Relaxed surfaces of Sc6Fe2Al (Immm)

Miller indices refer to the conventional cell with roughly a = 8.7 Å, b = 8.8 Å, c = 9.4 Å. A slab's termination, or an adsorbate's site, needn't be the most stable one. Unless it was free, the lattice is the bulk crystal's, which may come from another functional.

A (100) slab (4 Al, 8 Fe and 24 Sc atoms, net moment 2.8 μB), relaxed in RPBE:
36
Lattice="8.8575 0 0 0 9.4272 0 0 0 23.2306" pbc="T T F"
Sc 2.69 0 7.739
Sc 6.167 0 7.739
Sc 4.429 3.066 7.677
Sc 4.429 6.362 7.677
Fe 4.429 1.179 9.132
Fe 4.429 8.248 9.132
Al 0 0 9.375
Sc 1.834 2.533 9.437
Sc 7.023 2.533 9.437
Sc 1.834 6.894 9.437
Sc 7.023 6.894 9.437
Fe 3.293 4.714 9.509
Fe 5.564 4.714 9.509
Al 0 4.714 9.667
Sc 2.72 0 11.222
Sc 6.138 0 11.222
Sc 4.429 2.943 11.205
Sc 4.429 6.484 11.205
Sc 0 1.771 12.025
Sc 1.709 4.714 12.009
Sc 7.149 4.714 12.009
Sc 0 7.656 12.025
Al 4.429 0 13.563
Fe 1.136 0 13.722
Fe 7.722 0 13.722
Sc 2.595 2.181 13.794
Sc 6.263 2.181 13.794
Sc 2.595 7.246 13.794
Sc 6.263 7.246 13.794
Al 4.429 4.714 13.855
Fe 0 3.534 14.099
Fe 0 5.893 14.099
Sc 1.739 4.714 15.491
Sc 7.119 4.714 15.491
Sc 0 1.648 15.554
Sc 0 7.779 15.554

A (100) slab with H added as an adsorbate (4 Al, 8 Fe, 1 H and 24 Sc atoms, net moment 2.1 μB), relaxed in RPBE with the first 22 atoms held:
37
Lattice="8.8575 0 0 0 9.4272 0 0 0 23.2306" pbc="T T F"
Sc 4.429 3.066 6.427
Sc 4.429 6.362 6.427
Sc 2.69 0 6.489
Sc 6.167 0 6.489
Fe 4.429 1.179 7.882
Fe 4.429 8.248 7.882
Al 0 0 8.125
Sc 1.834 2.533 8.187
Sc 7.023 2.533 8.187
Sc 1.834 6.894 8.187
Sc 7.023 6.894 8.187
Fe 3.293 4.714 8.259
Fe 5.564 4.714 8.259
Al 0 4.714 8.417
Sc 2.72 0 9.972
Sc 6.138 0 9.972
Sc 4.429 2.943 9.955
Sc 4.429 6.484 9.955
Sc 0 1.771 10.775
Sc 1.709 4.714 10.759
Sc 7.149 4.714 10.759
Sc 0 7.656 10.775
Al 4.211 9.395 12.333
Sc 2.584 2.293 12.515
Sc 2.559 7.136 12.547
Fe 1.434 9.41 12.469
Fe 8.017 9.373 12.544
Sc 6.219 1.997 12.633
Al 4.47 4.725 12.58
Sc 6.302 7.37 12.593
Fe 0.169 3.829 12.717
Fe 8.831 6.059 12.901
Sc 8.735 1.805 14.166
Sc 7.064 4.613 14.164
Sc 1.705 4.723 14.344
Sc 0.041 7.877 14.444
H 6.795 2.563 14.575

A (100) slab with H added as an adsorbate (4 Al, 8 Fe, 1 H and 24 Sc atoms, net moment 3.3 μB), relaxed in RPBE with the first 22 atoms held:
37
Lattice="8.8575 0 0 0 9.4272 0 0 0 23.2306" pbc="T T F"
Sc 4.429 3.066 6.427
Sc 4.429 6.362 6.427
Sc 2.69 0 6.489
Sc 6.167 0 6.489
Fe 4.429 1.179 7.882
Fe 4.429 8.248 7.882
Al 0 0 8.125
Sc 1.834 2.533 8.187
Sc 7.023 2.533 8.187
Sc 1.834 6.894 8.187
Sc 7.023 6.894 8.187
Fe 3.293 4.714 8.259
Fe 5.564 4.714 8.259
Al 0 4.714 8.417
Sc 2.72 0 9.972
Sc 6.138 0 9.972
Sc 4.429 2.943 9.955
Sc 4.429 6.484 9.955
Sc 0 1.771 10.775
Sc 1.709 4.714 10.759
Sc 7.149 4.714 10.759
Sc 0 7.656 10.775
Al 4.429 0 12.311
Fe 1.126 0 12.471
Fe 7.731 0 12.471
Sc 2.584 2.173 12.559
Sc 6.273 2.174 12.559
Al 4.429 4.714 12.618
Sc 2.584 7.254 12.559
Sc 6.273 7.254 12.559
Fe 0 3.56 12.844
Fe 0 5.867 12.844
Sc 1.747 4.713 14.253
Sc 7.111 4.713 14.253
Sc 0 1.521 14.43
Sc 0 7.906 14.43
H 0 0 15.79

A (100) slab with H added as an adsorbate (4 Al, 8 Fe, 1 H and 24 Sc atoms, net moment 2.4 μB), relaxed in RPBE with the first 22 atoms held:
37
Lattice="8.8575 0 0 0 9.4272 0 0 0 23.2306" pbc="T T F"
Sc 4.429 3.066 6.427
Sc 4.429 6.362 6.427
Sc 2.69 0 6.489
Sc 6.167 0 6.489
Fe 4.429 1.179 7.882
Fe 4.429 8.248 7.882
Al 0 0 8.125
Sc 1.834 2.533 8.187
Sc 7.023 2.533 8.187
Sc 1.834 6.894 8.187
Sc 7.023 6.894 8.187
Fe 3.293 4.714 8.259
Fe 5.564 4.714 8.259
Al 0 4.714 8.417
Sc 2.72 0 9.972
Sc 6.138 0 9.972
Sc 4.429 2.943 9.955
Sc 4.429 6.484 9.955
Sc 0 1.771 10.775
Sc 1.709 4.714 10.759
Sc 7.149 4.714 10.759
Sc 0 7.656 10.775
Al 4.429 0.002 12.331
Fe 1.141 0.002 12.465
Fe 7.717 0.002 12.465
Sc 2.581 7.239 12.52
Sc 6.277 7.239 12.52
Sc 2.668 2.161 12.581
Sc 6.189 2.16 12.581
Al 4.429 4.741 12.584
Fe 0 3.593 12.825
Fe 0 5.902 12.836
H 4.429 1.447 13.415
Sc 1.727 4.712 14.248
Sc 7.13 4.712 14.248
Sc 0 1.661 14.262
Sc 0 7.814 14.287

A (100) slab with OH added as an adsorbate (4 Al, 8 Fe, 1 H, 1 O and 24 Sc atoms, net moment 2.1 μB), relaxed in RPBE with the first 22 atoms held:
38
Lattice="8.8575 0 0 0 9.4272 0 0 0 23.2306" pbc="T T F"
Sc 4.429 3.066 6.427
Sc 4.429 6.362 6.427
Sc 2.69 0 6.489
Sc 6.167 0 6.489
Fe 4.429 1.179 7.882
Fe 4.429 8.248 7.882
Al 0 0 8.125
Sc 1.834 2.533 8.187
Sc 7.023 2.533 8.187
Sc 1.834 6.894 8.187
Sc 7.023 6.894 8.187
Fe 3.293 4.714 8.259
Fe 5.564 4.714 8.259
Al 0 4.714 8.417
Sc 2.72 0 9.972
Sc 6.138 0 9.972
Sc 4.429 2.943 9.955
Sc 4.429 6.484 9.955
Sc 0 1.771 10.775
Sc 1.709 4.714 10.759
Sc 7.149 4.714 10.759
Sc 0 7.656 10.775
Al 4.222 9.413 12.336
Sc 2.589 2.298 12.516
Sc 2.565 7.149 12.54
Fe 1.446 9.411 12.485
Fe 8.028 9.367 12.526
Sc 6.23 1.996 12.619
Al 4.472 4.735 12.576
Sc 6.305 7.38 12.59
Fe 0.163 3.825 12.717
Fe 8.827 6.041 12.899
Sc 8.751 1.797 14.19
Sc 7.048 4.616 14.203
Sc 1.729 4.728 14.32
Sc 0.052 7.871 14.437
O 6.802 2.552 14.832
H 6.153 2.118 15.412

A (100) slab with OH added as an adsorbate (4 Al, 8 Fe, 1 H, 1 O and 24 Sc atoms, net moment 3.5 μB), relaxed in RPBE with the first 22 atoms held:
38
Lattice="8.8575 0 0 0 9.4272 0 0 0 23.2306" pbc="T T F"
Sc 4.429 3.066 6.427
Sc 4.429 6.362 6.427
Sc 2.69 0 6.489
Sc 6.167 0 6.489
Fe 4.429 1.179 7.882
Fe 4.429 8.248 7.882
Al 0 0 8.125
Sc 1.834 2.533 8.187
Sc 7.023 2.533 8.187
Sc 1.834 6.894 8.187
Sc 7.023 6.894 8.187
Fe 3.293 4.714 8.259
Fe 5.564 4.714 8.259
Al 0 4.714 8.417
Sc 2.72 0 9.972
Sc 6.138 0 9.972
Sc 4.429 2.943 9.955
Sc 4.429 6.484 9.955
Sc 0 1.771 10.775
Sc 1.709 4.714 10.759
Sc 7.149 4.714 10.759
Sc 0 7.656 10.775
Al 4.224 0 12.348
Fe 8.099 0 12.549
Sc 2.58 2.287 12.549
Fe 1.528 9.425 12.465
Sc 6.325 2.016 12.587
Al 4.445 4.71 12.609
Sc 2.583 7.137 12.55
Sc 6.325 7.409 12.586
Fe 8.808 3.563 12.839
Fe 8.807 5.869 12.841
Sc 7.024 4.712 14.212
Sc 1.66 4.712 14.303
Sc 0.06 1.528 14.489
Sc 0.059 7.901 14.491
O 0.118 0.002 15.968
H 0.711 0.002 16.736

A (100) slab (4 Al, 8 Fe and 24 Sc atoms, net moment 2.8 μB), relaxed in RPBE with the first 22 atoms held:
36
Lattice="8.8575 0 0 0 9.4272 0 0 0 23.2306" pbc="T T F"
Sc 4.429 3.066 6.427
Sc 4.429 6.362 6.427
Sc 2.69 0 6.489
Sc 6.167 0 6.489
Fe 4.429 1.179 7.882
Fe 4.429 8.248 7.882
Al 0 0 8.125
Sc 1.834 2.533 8.187
Sc 7.023 2.533 8.187
Sc 1.834 6.894 8.187
Sc 7.023 6.894 8.187
Fe 3.293 4.714 8.259
Fe 5.564 4.714 8.259
Al 0 4.714 8.417
Sc 2.72 0 9.972
Sc 6.138 0 9.972
Sc 4.429 2.943 9.955
Sc 4.429 6.484 9.955
Sc 0 1.771 10.775
Sc 1.709 4.714 10.759
Sc 7.149 4.714 10.759
Sc 0 7.656 10.775
Al 4.244 9.426 12.346
Fe 1.497 0 12.516
Fe 8.044 -0.001 12.507
Sc 2.601 2.285 12.526
Sc 2.6 7.141 12.525
Sc 6.312 2.047 12.561
Al 4.463 4.713 12.599
Sc 6.313 7.379 12.561
Fe 8.836 3.536 12.853
Fe 8.836 5.899 12.854
Sc 7.067 4.714 14.207
Sc 0.059 1.641 14.321
Sc 1.683 4.715 14.286
Sc 0.06 7.787 14.326

A (100) slab with Sc8 beyond the crystal's formula (4 Al, 8 Fe and 32 Sc atoms, net moment 9.6 μB), relaxed in r2SCAN:
44
Lattice="8.8161 0 0 0 9.3168 0 0 0 24.5772" pbc="T T F"
Sc 0 1.65 7.565
Sc 0 7.666 7.565
Sc 1.613 4.658 7.8
Sc 7.203 4.658 7.8
Sc 4.408 2.997 8.19
Sc 4.408 6.32 8.19
Sc 2.681 0 8.317
Sc 6.135 0 8.317
Fe 3.255 4.658 9.924
Fe 5.561 4.658 9.924
Fe 4.408 1.111 9.952
Fe 4.408 8.206 9.952
Al 0 0 10.067
Sc 1.8 2.45 10.101
Sc 7.016 2.45 10.101
Sc 1.8 6.867 10.101
Sc 7.016 6.867 10.101
Al 0 4.658 10.187
Sc 4.408 2.934 11.862
Sc 4.408 6.383 11.862
Sc 2.777 0 11.961
Sc 6.039 0 11.961
Sc 1.631 4.658 12.616
Sc 7.185 4.658 12.616
Sc 0 1.724 12.715
Sc 0 7.592 12.715
Al 4.408 0 14.391
Sc 2.608 2.208 14.476
Sc 6.208 2.208 14.476
Al 4.408 4.658 14.51
Sc 2.608 7.108 14.476
Sc 6.208 7.108 14.476
Fe 0 3.547 14.625
Fe 0 5.769 14.625
Fe 1.153 0 14.653
Fe 7.663 0 14.653
Sc 1.727 4.658 16.26
Sc 7.089 4.658 16.26
Sc 0 1.662 16.387
Sc 0 7.655 16.387
Sc 2.795 0 16.777
Sc 6.021 0 16.777
Sc 4.408 3.008 17.012
Sc 4.408 6.309 17.012

A (100) slab with Sc12 beyond the crystal's formula (8 Al, 16 Fe and 60 Sc atoms, net moment 14.4 μB), relaxed in r2SCAN:
84
Lattice="8.8161 0 0 0 18.6337 0 0 0 24.5772" pbc="T T F"
Sc 0 7.643 7.588
Sc 0 10.974 7.568
Sc 1.605 13.863 7.801
Sc 7.211 13.863 7.801
Sc 1.596 4.763 7.872
Sc 7.22 4.763 7.872
Sc 4.408 3.057 8.225
Sc 4.408 6.349 8.223
Sc 4.408 12.268 8.17
Sc 4.408 15.593 8.17
Sc 2.637 0.019 8.348
Sc 6.179 0.019 8.348
Sc 2.693 9.301 8.312
Sc 6.124 9.301 8.312
Fe 4.408 17.506 9.849
Fe 4.408 1.115 9.875
Fe 3.242 13.962 9.887
Fe 5.574 13.962 9.887
Fe 3.236 4.671 9.951
Fe 5.58 4.671 9.951
Fe 4.408 8.227 9.991
Fe 4.408 10.428 9.965
Sc 1.741 2.461 10.111
Sc 7.075 2.461 10.111
Al 0 9.316 10.102
Sc 1.809 11.728 10.114
Sc 7.007 11.728 10.114
Sc 1.744 16.172 10.06
Sc 7.072 16.172 10.06
Al 0 0.004 10.189
Sc 1.799 6.906 10.154
Sc 7.017 6.906 10.154
Al 0 13.922 10.153
Al 0 4.706 10.26
Sc 4.408 2.919 11.836
Sc 4.408 12.265 11.847
Sc 4.408 15.692 11.799
Sc 4.408 6.396 11.877
Sc 2.757 18.621 11.899
Sc 6.059 18.621 11.899
Sc 2.786 9.328 11.995
Sc 6.03 9.328 11.995
Sc 1.622 13.964 12.582
Sc 7.194 13.964 12.582
Sc 0 1.74 12.741
Sc 1.651 4.671 12.679
Sc 7.165 4.671 12.679
Sc 0 11.027 12.731
Sc 0 16.896 12.7
Sc 0 7.6 12.778
Al 4.408 18.586 14.317
Al 4.408 4.654 14.388
Al 4.408 9.37 14.424
Sc 2.609 16.386 14.423
Sc 6.207 16.386 14.423
Sc 2.667 2.197 14.466
Sc 6.149 2.197 14.466
Sc 2.664 7.12 14.517
Sc 6.152 7.12 14.517
Sc 2.599 11.564 14.463
Sc 6.217 11.564 14.463
Al 4.408 13.976 14.476
Fe 0 12.864 14.612
Fe 0 15.065 14.587
Fe 1.172 18.621 14.626
Fe 7.644 18.621 14.626
Fe 0 3.544 14.702
Fe 0 5.786 14.728
Fe 1.166 9.33 14.691
Fe 7.65 9.33 14.691
Sc 1.771 4.64 16.23
Sc 7.045 4.64 16.23
Sc 1.716 13.991 16.265
Sc 7.101 13.991 16.265
Sc 0 1.602 16.352
Sc 0 7.699 16.408
Sc 0 11.024 16.407
Sc 0 16.943 16.354
Sc 2.812 18.529 16.705
Sc 6.004 18.529 16.705
Sc 2.803 9.429 16.776
Sc 6.013 9.429 16.776
Sc 4.408 12.318 17.009
Sc 4.408 15.649 16.989

A (100) slab with Sc12 beyond the crystal's formula (8 Al, 16 Fe and 60 Sc atoms, net moment 13.1 μB), relaxed in r2SCAN:
84
Lattice="9.3168 0 0 0 17.6322 0 0 0 24.5772" pbc="T T F"
Sc 1.644 17.61 7.557
Sc 7.673 17.61 7.557
Sc 4.658 1.596 7.768
Sc 4.658 16.014 7.8
Sc 4.658 7.263 7.893
Sc 4.658 10.39 7.932
Sc 3.018 4.349 8.159
Sc 6.299 4.349 8.159
Sc 3.008 13.285 8.217
Sc 6.309 13.285 8.217
Sc 0 2.721 8.262
Sc 0 6.276 8.321
Sc 0 14.897 8.327
Sc 0 11.362 8.402
Fe 4.658 3.254 9.878
Fe 1.108 4.53 9.853
Fe 8.209 4.53 9.853
Fe 4.658 5.616 9.876
Fe 4.658 12.036 9.928
Fe 1.114 13.109 9.941
Fe 8.203 13.109 9.941
Fe 4.658 14.385 9.932
Al 0 0.002 10.055
Sc 2.452 1.797 10.065
Sc 6.865 1.797 10.065
Sc 2.413 7.083 10.112
Sc 6.904 7.083 10.112
Sc 2.45 15.832 10.114
Sc 6.866 15.832 10.114
Al 4.658 0.004 10.182
Sc 2.432 10.565 10.176
Sc 6.884 10.565 10.176
Al 0 8.821 10.274
Al 4.658 8.8 10.269
Sc 2.916 4.436 11.783
Sc 6.401 4.436 11.783
Sc 0 2.831 11.874
Sc 0 6.089 11.92
Sc 2.949 13.199 11.872
Sc 6.368 13.199 11.872
Sc 0 11.54 11.992
Sc 0 14.81 11.955
Sc 4.658 1.684 12.585
Sc 4.658 16.046 12.622
Sc 1.709 0.025 12.705
Sc 7.607 0.025 12.705
Sc 4.658 7.135 12.657
Sc 4.658 10.393 12.703
Sc 1.742 8.788 12.795
Sc 7.574 8.788 12.795
Al 0 4.424 14.308
Al 4.658 4.403 14.304
Sc 2.226 2.66 14.401
Sc 7.091 2.66 14.401
Al 0 13.221 14.396
Sc 2.245 6.142 14.465
Sc 7.072 6.142 14.465
Sc 2.206 11.427 14.512
Sc 7.11 11.427 14.512
Al 4.658 13.222 14.522
Sc 2.208 15.025 14.463
Sc 7.109 15.025 14.463
Fe 3.544 0.116 14.636
Fe 5.773 0.116 14.636
Fe 0 1.188 14.649
Fe 0 16.472 14.645
Fe 0 7.608 14.702
Fe 3.551 8.694 14.725
Fe 5.766 8.694 14.725
Fe 0 9.97 14.7
Sc 4.658 1.862 16.175
Sc 4.658 6.948 16.256
Sc 4.658 10.503 16.315
Sc 4.658 15.959 16.251
Sc 1.641 8.875 16.418
Sc 7.676 8.875 16.418
Sc 1.651 17.572 16.36
Sc 7.666 17.572 16.36
Sc 0 2.834 16.645
Sc 0 5.961 16.684
Sc 0 11.628 16.809
Sc 0 14.842 16.777
Sc 3.015 13.247 17.02
Sc 6.302 13.247 17.02

A (100) slab with Sc14 beyond the crystal's formula (8 Al, 16 Fe and 62 Sc atoms, net moment 17.7 μB), relaxed in r2SCAN:
86
Lattice="9.3168 0 0 0 17.6322 0 0 0 24.5772" pbc="T T F"
Sc 1.697 8.816 7.567
Sc 7.727 8.818 7.551
Sc 7.434 0.002 7.704
Sc 4.695 1.632 7.84
Sc 4.68 7.212 7.793
Sc 4.684 10.428 7.794
Sc 4.704 16.007 7.833
Sc 6.37 4.403 8.174
Sc 3.017 4.494 8.196
Sc 3.027 13.152 8.186
Sc 6.378 13.237 8.179
Sc 0.034 6.121 8.315
Sc 0.04 11.516 8.307
Sc 9.285 14.913 8.336
Sc 9.282 2.717 8.355
Fe 4.625 3.264 9.923
Fe 1.137 4.309 9.937
Fe 4.71 5.574 9.929
Fe 4.71 12.078 9.924
Fe 1.154 13.329 9.927
Fe 4.625 14.391 9.924
Fe 8.213 4.442 9.979
Fe 8.237 13.189 9.968
Al 9.26 0.004 10.111
Sc 2.431 1.744 10.098
Sc 6.877 1.845 10.142
Sc 2.479 7.022 10.113
Sc 6.906 7.026 10.085
Al 0.036 8.82 10.065
Sc 2.485 10.617 10.103
Sc 6.912 10.614 10.095
Sc 6.896 15.788 10.147
Sc 2.424 15.895 10.075
Al 4.694 8.817 10.183
Al 4.712 17.622 10.168
Sc 2.943 4.389 11.857
Sc 6.379 4.418 11.876
Sc 2.959 13.245 11.854
Sc 6.414 13.212 11.861
Sc 0.006 2.764 11.972
Sc 0.017 6.03 11.966
Sc 0.031 11.608 11.965
Sc 0.024 14.866 11.975
Sc 4.627 1.616 12.613
Sc 4.641 7.195 12.611
Sc 4.653 10.46 12.605
Sc 4.634 15.99 12.602
Sc 7.561 0.012 12.716
Sc 1.716 8.835 12.72
Sc 7.596 8.806 12.702
Sc 1.7 17.611 12.724
Al 9.281 4.407 14.394
Sc 7.098 11.379 14.435
Al 9.264 13.234 14.41
Sc 7.079 15.069 14.431
Sc 2.173 2.607 14.474
Sc 7.064 2.611 14.482
Al 4.622 4.404 14.512
Sc 2.18 6.202 14.464
Sc 7.069 6.198 14.492
Sc 2.228 11.48 14.479
Al 4.715 13.22 14.466
Sc 2.235 14.961 14.502
Fe 5.739 0.035 14.61
Fe 9.265 7.65 14.648
Fe 5.762 8.782 14.599
Fe 3.522 8.915 14.64
Fe 9.265 1.147 14.653
Fe 0.033 9.96 14.654
Fe 0.033 16.465 14.653
Fe 3.505 17.527 14.65
Sc 4.694 10.507 16.223
Sc 4.69 15.943 16.241
Sc 4.619 1.708 16.27
Sc 4.624 7.104 16.262
Sc 1.631 0.072 16.391
Sc 1.641 8.731 16.382
Sc 7.605 8.821 16.403
Sc 7.597 17.62 16.398
Sc 9.28 11.592 16.737
Sc 9.271 14.85 16.745
Sc 9.291 2.796 16.783
Sc 9.296 6.013 16.784
Sc 6.541 13.222 16.874
Sc 2.961 4.409 17.011
Sc 6.248 4.407 17.026

A (100) slab with Sc4 beyond the crystal's formula (6 Al, 12 Fe and 40 Sc atoms, net moment 7.4 μB), relaxed in r2SCAN:
58
Lattice="8.8161 0 0 0 9.3168 0 0 0 28.843" pbc="T T F"
Sc 2.829 0 7.78
Sc 5.987 0 7.78
Sc 0 1.628 8.128
Sc 0 7.689 8.128
Sc 1.762 4.658 8.274
Sc 7.054 4.658 8.274
Fe 1.201 0 9.811
Fe 7.615 0 9.811
Fe 0 3.54 9.821
Fe 0 5.777 9.821
Sc 2.642 2.234 10.016
Sc 6.174 2.234 10.016
Sc 2.642 7.082 10.016
Sc 6.174 7.082 10.016
Al 4.408 0 10.13
Al 4.408 4.658 10.098
Sc 0 1.702 11.77
Sc 0 7.615 11.77
Sc 1.638 4.658 11.904
Sc 7.178 4.658 11.904
Sc 2.741 0 12.523
Sc 6.075 0 12.523
Sc 4.408 2.906 12.615
Sc 4.408 6.411 12.615
Al 0 0 14.422
Fe 4.408 1.067 14.422
Sc 1.799 2.446 14.422
Sc 7.018 2.446 14.422
Al 0 4.658 14.422
Fe 3.272 4.658 14.422
Fe 5.544 4.658 14.422
Sc 1.799 6.871 14.422
Sc 7.018 6.871 14.422
Fe 4.408 8.25 14.422
Sc 4.408 2.906 16.228
Sc 4.408 6.411 16.228
Sc 2.741 0 16.32
Sc 6.075 0 16.32
Sc 1.638 4.658 16.939
Sc 7.178 4.658 16.939
Sc 0 1.702 17.073
Sc 0 7.615 17.073
Al 4.408 0 18.713
Al 4.408 4.658 18.745
Sc 2.642 2.234 18.827
Sc 6.174 2.234 18.827
Sc 2.642 7.082 18.827
Sc 6.174 7.082 18.827
Fe 1.201 0 19.032
Fe 7.615 0 19.032
Fe 0 3.54 19.022
Fe 0 5.777 19.022
Sc 1.762 4.658 20.569
Sc 7.054 4.658 20.569
Sc 0 1.628 20.715
Sc 0 7.689 20.715
Sc 2.829 0 21.063
Sc 5.987 0 21.063

A (100) slab with Sc14 beyond the crystal's formula (8 Al, 16 Fe and 62 Sc atoms, net moment 15.4 μB), relaxed in r2SCAN:
86
Lattice="9.3168 0 0 0 17.6322 0 0 0 24.5772" pbc="T T F"
Sc 1.644 8.86 7.563
Sc 7.673 8.86 7.563
Sc 4.658 1.851 7.777
Sc 4.658 7.323 7.77
Sc 4.658 10.548 7.82
Sc 2.181 17.323 7.781
Sc 7.136 17.323 7.781
Sc 2.986 4.562 8.203
Sc 6.331 4.562 8.203
Sc 2.965 13.341 8.211
Sc 6.352 13.341 8.211
Sc 0 6.121 8.257
Sc 0 2.588 8.369
Sc 0 11.523 8.397
Sc 0 14.983 8.412
Al 4.658 17.313 9.679
Fe 4.658 3.512 9.921
Fe 1.104 4.409 9.932
Fe 8.213 4.409 9.932
Fe 4.658 12.294 9.891
Fe 4.658 14.677 9.89
Al 0 0.031 10.001
Fe 4.658 5.848 9.964
Fe 1.13 13.219 10.031
Fe 8.187 13.219 10.031
Sc 2.595 1.789 10.073
Sc 6.722 1.789 10.073
Sc 2.387 7.057 10.088
Sc 6.93 7.057 10.088
Al 0 8.884 10.073
Sc 2.519 10.652 10.105
Sc 6.798 10.652 10.105
Al 4.658 8.751 10.204
Sc 2.298 15.78 10.349
Sc 7.019 15.78 10.349
Sc 0 2.787 11.872
Sc 2.932 4.393 11.853
Sc 6.385 4.393 11.853
Sc 3.035 13.152 11.878
Sc 6.282 13.152 11.878
Sc 0 6.035 11.967
Sc 0 11.593 11.984
Sc 0 14.75 12.142
Sc 4.658 16.106 12.435
Sc 4.658 1.632 12.593
Sc 4.658 7.189 12.611
Sc 1.624 0.072 12.7
Sc 7.693 0.072 12.7
Sc 1.726 8.832 12.724
Sc 7.591 8.832 12.724
Sc 4.658 10.437 12.705
Sc 2.36 15.077 14.228
Sc 6.957 15.077 14.228
Al 0 4.473 14.373
Fe 3.529 0.006 14.547
Fe 5.788 0.006 14.547
Sc 2.14 2.572 14.473
Sc 7.177 2.572 14.473
Al 4.658 4.34 14.505
Sc 2.271 6.167 14.489
Sc 7.046 6.167 14.489
Sc 2.063 11.435 14.505
Sc 7.253 11.435 14.505
Fe 0 7.376 14.613
Fe 3.555 8.815 14.645
Fe 5.762 8.815 14.645
Al 4.658 13.194 14.576
Fe 0 0.93 14.686
Fe 0 9.712 14.656
Fe 0 16.18 14.687
Al 0 13.543 14.898
Sc 4.658 1.702 16.18
Sc 4.658 10.637 16.208
Sc 4.658 15.873 16.165
Sc 4.658 7.103 16.32
Sc 1.672 8.662 16.374
Sc 7.644 8.662 16.374
Sc 1.694 17.516 16.367
Sc 7.623 17.516 16.367
Sc 0 2.677 16.757
Sc 0 5.901 16.807
Sc 0 11.373 16.8
Sc 2.478 13.533 16.796
Sc 6.839 13.533 16.796
Sc 3.015 4.364 17.014
Sc 6.302 4.364 17.014

A (100) slab with AlSc14 beyond the crystal's formula (4 Al, 6 Fe and 32 Sc atoms, net moment 4 μB), relaxed in r2SCAN:
42
Lattice="8.8161 0 0 0 9.3168 0 0 0 24.5772" pbc="T T F"
Sc 0 1.649 7.637
Sc 0 7.666 7.637
Sc 1.652 4.658 7.917
Sc 7.164 4.658 7.917
Sc 2.69 0 8.399
Sc 6.126 0 8.399
Sc 4.408 2.936 8.66
Sc 4.408 6.38 8.66
Fe 4.408 -0.001 9.975
Al 0 0 10.143
Fe 2.977 4.658 10.084
Fe 5.839 4.658 10.084
Sc 1.697 2.425 10.202
Sc 7.119 2.425 10.202
Al 0 4.658 10.246
Sc 1.697 6.892 10.202
Sc 7.119 6.892 10.202
Sc 4.408 2.975 11.725
Sc 4.408 6.342 11.725
Sc 2.783 0 11.957
Sc 6.033 0 11.957
Sc 1.625 4.658 12.62
Sc 7.191 4.658 12.62
Sc 0 1.683 12.852
Sc 0 7.633 12.852
Al 4.408 0 14.331
Sc 2.711 2.234 14.375
Sc 6.105 2.234 14.375
Al 4.408 4.659 14.434
Sc 2.711 7.084 14.375
Sc 6.105 7.084 14.375
Fe 1.431 0 14.493
Fe 7.385 0 14.493
Fe 0 4.659 14.602
Sc 0 1.723 15.917
Sc 0 7.595 15.918
Sc 1.718 4.659 16.178
Sc 7.098 4.659 16.178
Sc 2.756 0 16.66
Sc 6.06 0 16.66
Sc 4.408 3.009 16.94
Sc 4.408 6.309 16.94
